Relaxed surfaces of Er3Mn2Co7 (R-3m)

Miller indices refer to the conventional cell with roughly a = 5.1 Å, c = 23.4 Å. A slab's termination, or an adsorbate's site, needn't be the most stable one. Unless it was free, the lattice is the bulk crystal's, which may come from another functional.

A (0001) slab (28 Co, 12 Er and 8 Mn atoms, net moment 61.6 μB), relaxed in RPBE:
48
Lattice="5.1239 0 0 0 8.8748 0 0 0 31.3944" pbc="T T F"
Co 0 0.003 7.897
Er 2.562 1.557 8.175
Er 0 5.872 8.228
Co 0 1.573 9.588
Co 1.336 8.096 9.596
Co 3.788 8.096 9.596
Co 1.286 3.728 9.666
Co 3.838 3.728 9.666
Co 2.562 5.857 9.68
Mn 0 0.005 11.621
Er 2.562 1.475 11.6
Er 0 5.921 11.616
Mn 0 2.964 11.716
Mn 2.562 4.435 11.721
Mn 2.562 7.39 11.696
Co 0 1.454 13.695
Co 1.288 3.699 13.721
Co 3.836 3.699 13.721
Co 2.562 5.913 13.714
Co 1.264 8.149 13.687
Co 3.86 8.149 13.687
Er 2.562 1.477 15.047
Er 0 5.919 15.046
Co 0 2.948 15.706
Co 2.562 7.405 15.689
Er 0 0.002 16.347
Er 2.562 4.435 16.348
Co 2.562 0.026 17.699
Co 1.298 2.205 17.707
Co 3.826 2.205 17.707
Co 0 4.441 17.68
Co 1.274 6.655 17.673
Co 3.85 6.655 17.673
Mn 0 2.964 19.699
Mn 0 5.919 19.673
Mn 2.562 7.39 19.679
Er 0 0.004 19.794
Mn 2.562 1.474 19.774
Er 2.562 4.432 19.778
Co 0 4.497 21.714
Co 1.276 6.626 21.729
Co 3.848 6.626 21.729
Co 1.226 2.258 21.798
Co 3.898 2.258 21.798
Co 2.562 8.781 21.806
Er 2.562 4.482 23.166
Er 0 8.797 23.219
Co 2.562 1.476 23.498

A (0001) slab with C added as an adsorbate (1 C, 56 Co, 24 Er and 16 Mn atoms, net moment 121.7 μB), relaxed in RPBE with the first 50 atoms held:
97
Lattice="5.1239 8.8748 0 -5.1239 8.8748 0 0 0 31.3944" pbc="T T F"
Co 0 0.003 6.647
Co 0 8.878 6.647
Er -2.562 10.431 6.925
Er 2.562 10.431 6.925
Er 0 5.872 6.978
Er 0 14.746 6.978
Co 0 1.573 8.338
Co -3.788 8.096 8.346
Co -1.336 8.096 8.346
Co 1.336 8.096 8.346
Co 3.788 8.096 8.346
Co 0 10.448 8.338
Co -1.286 3.728 8.416
Co 1.286 3.728 8.416
Co -2.562 5.857 8.43
Co 2.562 5.857 8.43
Co -1.286 12.603 8.416
Co 1.286 12.603 8.416
Mn 0 0.005 10.371
Er 0 5.921 10.366
Mn -2.562 7.39 10.446
Mn 2.562 7.39 10.446
Mn 0 8.88 10.371
Er -2.562 10.35 10.35
Er 2.562 10.35 10.35
Er 0 14.796 10.366
Mn 0 2.964 10.466
Mn 0 11.838 10.466
Mn -2.562 13.31 10.471
Mn 2.562 13.31 10.471
Co 0 1.454 12.445
Co -3.86 8.149 12.437
Co -1.264 8.149 12.437
Co 1.264 8.149 12.437
Co 3.86 8.149 12.437
Co 0 10.328 12.445
Co -1.288 3.699 12.471
Co 1.288 3.699 12.471
Co -2.562 5.913 12.464
Co 2.562 5.913 12.464
Co -1.288 12.574 12.471
Co 1.288 12.574 12.471
Er 0 5.919 13.796
Er -2.562 10.351 13.797
Er 2.562 10.351 13.797
Er 0 14.794 13.796
Co -2.562 7.405 14.439
Co 2.562 7.405 14.439
Co 0 2.948 14.456
Co 0 11.823 14.456
Er 0 0.001 15.093
Er 0 8.878 15.101
Er -2.561 13.31 15.103
Er 2.561 13.31 15.103
Co 0 4.442 16.43
Co -1.273 6.655 16.422
Co 1.273 6.655 16.422
Co -2.562 8.903 16.441
Co 2.562 8.903 16.441
Co -3.822 11.078 16.448
Co 3.822 11.078 16.448
Co 0 13.317 16.442
Co -1.268 15.528 16.422
Co 1.268 15.528 16.422
Co -1.293 11.083 16.463
Co 1.293 11.083 16.463
Mn 0 2.936 18.421
Mn 0 5.922 18.427
Mn -2.575 7.403 18.407
Mn 2.575 7.403 18.407
Mn 0 14.791 18.445
Er 0 0.001 18.548
Er -2.541 4.446 18.547
Er 2.541 4.446 18.547
Mn -2.555 10.355 18.523
Mn 2.555 10.355 18.523
Mn 0 11.85 18.468
Er 0 8.861 18.562
Co 0 4.408 20.412
Co -1.304 6.663 20.428
Co 1.304 6.663 20.428
Co -1.217 2.218 20.539
Co 1.217 2.218 20.539
Co -2.584 8.788 20.545
Co 2.584 8.788 20.545
Co 0 13.388 20.521
Co -1.285 15.51 20.474
Co 1.285 15.51 20.474
Co -1.206 11.124 20.572
Co 1.206 11.124 20.572
C 0 5.912 21.566
Er -2.268 4.566 21.932
Er 2.268 4.566 21.932
Er 0 8.568 21.981
Er 0 17.658 21.966
Co -2.558 10.347 22.257
Co 2.558 10.347 22.257

A (0001) slab with CH3 added as an adsorbate (1 C, 56 Co, 24 Er, 3 H and 16 Mn atoms, net moment 123.6 μB), relaxed in RPBE with the first 50 atoms held:
100
Lattice="5.1239 8.8748 0 -5.1239 8.8748 0 0 0 31.3944" pbc="T T F"
Co 0 0.003 6.647
Co 0 8.878 6.647
Er -2.562 10.431 6.925
Er 2.562 10.431 6.925
Er 0 5.872 6.978
Er 0 14.746 6.978
Co 0 1.573 8.338
Co -3.788 8.096 8.346
Co -1.336 8.096 8.346
Co 1.336 8.096 8.346
Co 3.788 8.096 8.346
Co 0 10.448 8.338
Co -1.286 3.728 8.416
Co 1.286 3.728 8.416
Co -2.562 5.857 8.43
Co 2.562 5.857 8.43
Co -1.286 12.603 8.416
Co 1.286 12.603 8.416
Mn 0 0.005 10.371
Er 0 5.921 10.366
Mn -2.562 7.39 10.446
Mn 2.562 7.39 10.446
Mn 0 8.88 10.371
Er -2.562 10.35 10.35
Er 2.562 10.35 10.35
Er 0 14.796 10.366
Mn 0 2.964 10.466
Mn 0 11.838 10.466
Mn -2.562 13.31 10.471
Mn 2.562 13.31 10.471
Co 0 1.454 12.445
Co -3.86 8.149 12.437
Co -1.264 8.149 12.437
Co 1.264 8.149 12.437
Co 3.86 8.149 12.437
Co 0 10.328 12.445
Co -1.288 3.699 12.471
Co 1.288 3.699 12.471
Co -2.562 5.913 12.464
Co 2.562 5.913 12.464
Co -1.288 12.574 12.471
Co 1.288 12.574 12.471
Er 0 5.919 13.796
Er -2.562 10.351 13.797
Er 2.562 10.351 13.797
Er 0 14.794 13.796
Co -2.562 7.405 14.439
Co 2.562 7.405 14.439
Co 0 2.948 14.456
Co 0 11.823 14.456
Er 0 0.002 15.093
Er 2.562 4.436 15.101
Er -0.001 8.876 15.093
Er 2.562 13.31 15.093
Co 0 4.445 16.431
Co -1.275 6.656 16.429
Co 1.273 6.656 16.427
Co -2.562 8.897 16.446
Co 0 13.319 16.431
Co -1.272 15.53 16.427
Co 1.275 15.531 16.429
Co 2.562 8.897 16.451
Co -3.826 11.079 16.452
Co -1.297 11.08 16.452
Co 1.298 11.078 16.454
Co 3.827 11.079 16.454
Mn -0.004 2.967 18.443
Mn 0.004 5.921 18.433
Mn -2.561 7.401 18.444
Mn 2.563 7.382 18.435
Mn 0.006 11.842 18.443
Mn -0.002 14.795 18.433
Er 0.001 0.007 18.537
Er -2.561 4.438 18.525
Er 0.001 8.882 18.537
Mn -2.561 10.339 18.518
Mn 2.563 10.349 18.523
Er -2.561 13.301 18.546
Co -1.222 2.25 20.547
Co 1.233 2.237 20.511
Co 0.015 4.493 20.473
Co -1.278 6.624 20.492
Co 1.276 6.624 20.494
Co -2.559 8.823 20.539
Co -1.228 11.111 20.511
Co 1.226 11.125 20.547
Co -0.009 13.367 20.473
Co -1.272 15.5 20.494
Co 1.282 15.497 20.492
Co 2.565 8.764 20.563
Er -2.558 4.469 21.919
Er -5.071 8.816 21.96
Er -0.046 8.816 21.96
Er -2.559 13.263 21.981
Co 2.565 10.335 22.243
Co -2.559 10.504 22.316
C -2.558 11.666 24.029
H 1.66 3.402 24.249
H -1.664 12.3 24.237
H -2.541 10.913 24.836

A (0001) slab (56 Co, 24 Er and 16 Mn atoms, net moment 124.1 μB), relaxed in RPBE with the first 50 atoms held:
96
Lattice="5.1239 8.8748 0 -5.1239 8.8748 0 0 0 31.3944" pbc="T T F"
Co 0 0.003 6.647
Co 0 8.878 6.647
Er -2.562 10.431 6.925
Er 2.562 10.431 6.925
Er 0 5.872 6.978
Er 0 14.746 6.978
Co 0 1.573 8.338
Co -3.788 8.096 8.346
Co -1.336 8.096 8.346
Co 1.336 8.096 8.346
Co 3.788 8.096 8.346
Co 0 10.448 8.338
Co -1.286 3.728 8.416
Co 1.286 3.728 8.416
Co -2.562 5.857 8.43
Co 2.562 5.857 8.43
Co -1.286 12.603 8.416
Co 1.286 12.603 8.416
Mn 0 0.005 10.371
Er 0 5.921 10.366
Mn -2.562 7.39 10.446
Mn 2.562 7.39 10.446
Mn 0 8.88 10.371
Er -2.562 10.35 10.35
Er 2.562 10.35 10.35
Er 0 14.796 10.366
Mn 0 2.964 10.466
Mn 0 11.838 10.466
Mn -2.562 13.31 10.471
Mn 2.562 13.31 10.471
Co 0 1.454 12.445
Co -3.86 8.149 12.437
Co -1.264 8.149 12.437
Co 1.264 8.149 12.437
Co 3.86 8.149 12.437
Co 0 10.328 12.445
Co -1.288 3.699 12.471
Co 1.288 3.699 12.471
Co -2.562 5.913 12.464
Co 2.562 5.913 12.464
Co -1.288 12.574 12.471
Co 1.288 12.574 12.471
Er 0 5.919 13.796
Er -2.562 10.351 13.797
Er 2.562 10.351 13.797
Er 0 14.794 13.796
Co -2.562 7.405 14.439
Co 2.562 7.405 14.439
Co 0 2.948 14.456
Co 0 11.823 14.456
Er 0 0.002 15.093
Er 0 8.877 15.093
Er -2.562 13.309 15.097
Er 2.562 13.309 15.097
Co 0 4.44 16.432
Co -1.273 6.655 16.425
Co 1.273 6.655 16.425
Co 0.001 13.315 16.432
Co -1.273 15.53 16.425
Co 1.274 15.53 16.425
Co -2.562 8.901 16.45
Co 2.562 8.9 16.451
Co -3.827 11.08 16.457
Co -1.297 11.08 16.457
Co 1.298 11.079 16.457
Co 3.827 11.079 16.457
Mn 0.001 5.919 18.426
Mn -2.561 7.389 18.431
Mn 2.563 7.388 18.431
Mn 0 14.793 18.426
Er 0 0.004 18.535
Mn 0 2.963 18.454
Er 0.001 8.879 18.535
Mn -2.561 10.346 18.524
Mn 2.563 10.347 18.525
Mn 0.001 11.838 18.454
Er -2.561 13.304 18.529
Er 2.562 13.306 18.528
Co 0.001 4.501 20.47
Co -1.276 6.627 20.481
Co 1.273 6.626 20.481
Co 0.001 13.376 20.47
Co -1.271 15.501 20.48
Co 1.278 15.501 20.481
Co -1.226 2.257 20.551
Co 1.228 2.261 20.551
Co -2.561 8.776 20.562
Co 2.563 8.771 20.562
Co -1.226 11.135 20.551
Co 1.228 11.133 20.551
Er -2.56 4.48 21.922
Er 2.563 4.486 21.922
Er -0.001 8.797 21.971
Er 0.004 17.672 21.971
Co 2.563 10.345 22.247
Co -2.561 10.352 22.248

A (0001) slab with O added as an adsorbate (56 Co, 24 Er, 16 Mn and 1 O atoms, net moment 124 μB), relaxed in RPBE with the first 50 atoms held:
97
Lattice="5.1239 8.8748 0 -5.1239 8.8748 0 0 0 31.3944" pbc="T T F"
Co 0 0.003 6.647
Co 0 8.878 6.647
Er -2.562 10.431 6.925
Er 2.562 10.431 6.925
Er 0 5.872 6.978
Er 0 14.746 6.978
Co 0 1.573 8.338
Co -3.788 8.096 8.346
Co -1.336 8.096 8.346
Co 1.336 8.096 8.346
Co 3.788 8.096 8.346
Co 0 10.448 8.338
Co -1.286 3.728 8.416
Co 1.286 3.728 8.416
Co -2.562 5.857 8.43
Co 2.562 5.857 8.43
Co -1.286 12.603 8.416
Co 1.286 12.603 8.416
Mn 0 0.005 10.371
Er 0 5.921 10.366
Mn -2.562 7.39 10.446
Mn 2.562 7.39 10.446
Mn 0 8.88 10.371
Er -2.562 10.35 10.35
Er 2.562 10.35 10.35
Er 0 14.796 10.366
Mn 0 2.964 10.466
Mn 0 11.838 10.466
Mn -2.562 13.31 10.471
Mn 2.562 13.31 10.471
Co 0 1.454 12.445
Co -3.86 8.149 12.437
Co -1.264 8.149 12.437
Co 1.264 8.149 12.437
Co 3.86 8.149 12.437
Co 0 10.328 12.445
Co -1.288 3.699 12.471
Co 1.288 3.699 12.471
Co -2.562 5.913 12.464
Co 2.562 5.913 12.464
Co -1.288 12.574 12.471
Co 1.288 12.574 12.471
Er 0 5.919 13.796
Er -2.562 10.351 13.797
Er 2.562 10.351 13.797
Er 0 14.794 13.796
Co -2.562 7.405 14.439
Co 2.562 7.405 14.439
Co 0 2.948 14.456
Co 0 11.823 14.456
Er -0.001 0.001 15.091
Er 0.001 8.877 15.121
Er -2.562 13.309 15.096
Er 2.562 13.31 15.09
Co 0.001 4.442 16.431
Co -1.271 6.651 16.424
Co 1.277 6.653 16.428
Co -2.565 8.904 16.439
Co -3.831 11.08 16.446
Co -1.298 11.08 16.448
Co 0.001 13.315 16.43
Co -1.272 15.528 16.425
Co 1.273 15.528 16.422
Co 2.565 8.898 16.453
Co 1.301 11.081 16.458
Co 3.826 11.079 16.455
Mn 0.006 2.96 18.448
Mn 0.005 5.918 18.432
Mn -2.558 7.388 18.415
Mn 2.563 7.389 18.436
Mn 0.003 11.833 18.445
Mn 0.001 14.791 18.426
Er -5.119 8.878 18.538
Mn 2.564 10.345 18.528
Mn -2.569 10.354 18.518
Er -2.559 13.302 18.532
Er 2.565 13.302 18.518
Er -0.006 8.878 18.639
Co -1.23 2.272 20.546
Co 1.224 2.257 20.527
Co -0.011 4.499 20.478
Co -1.271 6.634 20.488
Co 1.288 6.608 20.49
Co -2.567 8.787 20.48
Co -1.241 11.132 20.489
Co -0.012 13.368 20.473
Co -1.273 15.501 20.498
Co 1.269 15.512 20.478
Co 2.589 8.762 20.574
Co 1.226 11.123 20.555
Er 2.53 4.404 21.931
Er -2.582 4.486 21.917
Er -5.072 8.858 21.977
Er -0.061 8.825 22.219
Co -2.519 10.319 22.288
Co 2.586 10.355 22.25
O -1.465 9.6 23.529
